Relaxed crystal structures

CsBePO4 (Pnma), relaxed in r2SCAN:
{"group": "Pnma", "cell": {"a": 8.682, "b": 5.153, "c": 8.884}, "sites": [["Cs", "4c", 0.0069, 0.25, 0.8008], ["Be", "4c", 0.3242, 0.25, 0.089], ["P", "4c", 0.184, 0.25, 0.4169], ["O", "4c", 0.0092, 0.25, 0.4027], ["O", "4c", 0.2571, 0.25, 0.2605], ["O", "8d", 0.2394, 0.0078, 0.5027]]}

LiBePO4 (I212121), relaxed in r2SCAN:
{"group": "I2_12_12_1", "cell": {"a": 6.263, "b": 6.489, "c": 6.066}, "sites": [["P", "4a", 0.9021, 0, 0.25], ["Be", "4b", 0.25, 0.8468, 0], ["Li", "4c", 0, 0.25, 0.8765], ["O", "8d", 0.2405, 0.3073, 0.2756], ["O", "8d", 0.0441, 0.0032, 0.0409]]}

Be4(BO4)(PO4) (I-4), relaxed in r2SCAN:
{"group": "I-4", "cell": {"a": 6.014, "c": 5.817}, "sites": [["P", "2b", 0, 0, 0.5], ["B", "2d", 0, 0.5, 0.75], ["Be", "8g", 0.1369, 0.2423, 0.1093], ["O", "8g", 0.2918, 0.4734, 0.152], ["O", "8g", 0.2038, 0.4737, 0.6016]]}
